Relaxed structures: Imm2 Cu2SnTe3(010) on R-3m CaCN2(01-12)

3 cells of Cu2SnTe3(010) on 4 of CaCN2(01-12), with [10-1] along [2-1-10]; the film is strained by +1.8% and −1.7% in the plane and +0.1% along its normal. The learned potential PET-MAD placed the film on the substrate, for up to three pairs of terminations. DFT then relaxed up to 6 Å on each side of the interface, with the rest of the substrate held and the rest of the film rigid, and the same atoms of each slab alone.

The interface (28 C, 28 Ca, 12 Cu, 56 N, 6 Sn and 18 Te atoms), relaxed in r2SCAN+rVV10:
148
Lattice="7.3338 0 0 0 10.7578 0 0 0 46.08" pbc="T T F"
N 1.835 1.681 7.059
N 5.502 1.681 7.059
N 1.835 7.06 7.059
N 5.502 7.06 7.059
C 1.836 0.521 7.423
C 5.503 0.521 7.423
C 1.836 5.9 7.423
C 5.503 5.9 7.423
Ca 0.003 3.148 7.501
Ca 3.67 3.148 7.501
Ca 0.003 8.527 7.501
Ca 3.67 8.527 7.501
N 1.837 4.724 7.813
N 5.503 4.724 7.813
N 1.837 10.103 7.813
N 5.503 10.103 7.813
N 0 2.965 9.901
N 3.667 2.965 9.901
N 0 8.344 9.901
N 3.667 8.344 9.901
Ca 1.835 4.524 10.32
Ca 5.502 4.524 10.32
Ca 1.835 9.903 10.32
Ca 5.502 9.903 10.32
C 0 1.831 10.361
C 3.667 1.831 10.361
C 0 7.21 10.361
C 3.667 7.21 10.361
N 0.001 0.696 10.823
N 3.667 0.696 10.823
N 0.001 6.075 10.823
N 3.667 6.075 10.823
N 1.833 4.2 12.781
N 5.5 4.2 12.781
N 1.833 9.578 12.781
N 5.5 9.578 12.781
Ca 0 0.379 13.265
Ca 3.667 0.379 13.265
C 1.833 3.069 13.265
C 5.5 3.069 13.265
Ca 0 5.758 13.265
Ca 3.667 5.758 13.265
C 1.833 8.448 13.265
C 5.5 8.448 13.265
N 1.833 1.938 13.749
N 5.5 1.938 13.749
N 1.833 7.317 13.749
N 5.5 7.317 13.749
N 0 0.071 15.7
N 3.667 0.071 15.7
N 0 5.449 15.7
N 3.667 5.449 15.7
Ca 1.833 1.629 16.184
Ca 5.5 1.629 16.184
C 0 4.319 16.184
C 3.667 4.319 16.184
Ca 1.833 7.008 16.184
Ca 5.5 7.008 16.184
C 0 9.697 16.184
C 3.667 9.697 16.184
N 0 3.188 16.668
N 3.667 3.188 16.668
N 0 8.567 16.668
N 3.667 8.567 16.668
N 1.833 1.321 18.619
N 5.5 1.321 18.619
N 1.833 6.699 18.619
N 5.5 6.699 18.619
C 1.833 0.19 19.104
C 5.5 0.19 19.104
Ca 0 2.879 19.104
Ca 3.667 2.879 19.104
C 1.833 5.568 19.104
C 5.5 5.568 19.104
Ca 0 8.258 19.104
Ca 3.667 8.258 19.104
N 1.833 4.438 19.588
N 5.5 4.438 19.588
N 1.833 9.817 19.588
N 5.5 9.817 19.588
N 3.664 2.577 21.538
N 7.328 2.592 21.531
N 3.688 7.968 21.547
N 7.317 7.968 21.552
C 0.021 1.448 21.971
C 3.641 1.444 22.013
Ca 1.829 4.129 22.013
Ca 5.494 4.138 22.013
C 3.671 6.821 21.984
C 7.324 6.82 21.989
Ca 1.841 9.5 22.02
Ca 5.495 9.55 22.046
N 0.05 0.306 22.416
N 3.656 5.676 22.423
N 7.33 5.674 22.428
N 3.615 0.316 22.491
N 1.852 3.829 24.489
N 5.479 4.056 24.502
N 1.835 9.425 24.487
N 5.524 9.373 24.541
C 5.494 2.827 24.613
N 5.509 1.617 24.696
C 1.821 8.211 24.718
Ca 0.012 0.158 24.82
Ca 3.648 5.545 24.836
Ca 3.681 0.145 24.948
Ca 7.306 5.554 24.861
N 1.815 7.016 24.932
C 5.501 8.184 24.882
C 1.825 2.762 25.085
N 5.466 7.015 25.219
N 1.79 1.684 25.702
Cu 1.109 1.999 27.606
Te 3.556 8.377 27.75
Te 5.958 1.276 27.802
Te 1.201 4.643 27.807
Cu 3.22 5.992 28.437
Cu 5.624 9.624 28.402
Te 2.115 1.373 29.93
Sn 0.08 5.645 30.111
Te 7.101 8.5 30.098
Sn 2.49 9.3 30.112
Sn 4.88 2.027 30.204
Te 4.686 4.894 30.151
Cu 1.169 2.157 32.218
Cu 3.579 5.777 32.298
Cu 6.029 9.337 32.282
Te 1.264 4.719 32.433
Te 3.689 8.332 32.421
Te 6.168 1.129 32.471
Te 2.464 1.145 34.218
Te 4.909 4.731 34.218
Te 0.02 8.317 34.218
Cu 4.796 2.173 34.335
Cu 7.241 5.759 34.335
Cu 2.352 9.345 34.335
Te 5.887 1.344 36.518
Te 0.998 4.93 36.518
Te 3.443 8.516 36.518
Sn 1.29 2.08 36.572
Sn 3.734 5.666 36.572
Sn 6.179 9.252 36.572
Cu 4.413 2.449 38.239
Cu 6.858 6.035 38.239
Cu 1.969 9.621 38.239
Te 2.321 1.245 38.973
Te 4.765 4.831 38.973
Te 7.21 8.417 38.973

The strained slab of Imm2 Cu2SnTe3(010) alone (12 Cu, 6 Sn and 18 Te atoms), relaxed in r2SCAN+rVV10:
36
Lattice="7.3338 0 0 0 10.7578 0 0 0 25.6" pbc="T T F"
Te 5.981 1.248 7.168
Te 1.091 4.834 7.168
Te 3.536 8.42 7.168
Cu 0.73 2.454 7.899
Cu 3.174 6.04 7.899
Cu 5.619 9.626 7.899
Te 2.191 1.357 9.62
Sn 4.93 2.092 9.556
Te 4.635 4.943 9.62
Sn 0.041 5.678 9.556
Te 7.08 8.529 9.62
Sn 2.486 9.263 9.556
Cu 1.11 2.205 11.794
Cu 3.555 5.791 11.794
Cu 5.999 9.377 11.794
Te 6.114 1.176 11.901
Te 1.224 4.762 11.9
Te 3.669 8.348 11.901
Te 2.443 1.164 13.714
Te 4.888 4.75 13.714
Te 7.332 8.335 13.714
Cu 4.775 2.191 13.83
Cu 7.22 5.777 13.83
Cu 2.331 9.363 13.83
Te 5.866 1.362 16.014
Te 0.977 4.948 16.014
Te 3.422 8.534 16.014
Sn 1.268 2.098 16.067
Sn 3.713 5.684 16.067
Sn 6.158 9.27 16.067
Cu 4.392 2.468 17.735
Cu 6.837 6.054 17.735
Cu 1.948 9.639 17.735
Te 2.3 1.263 18.468
Te 4.744 4.849 18.468
Te 7.189 8.435 18.468
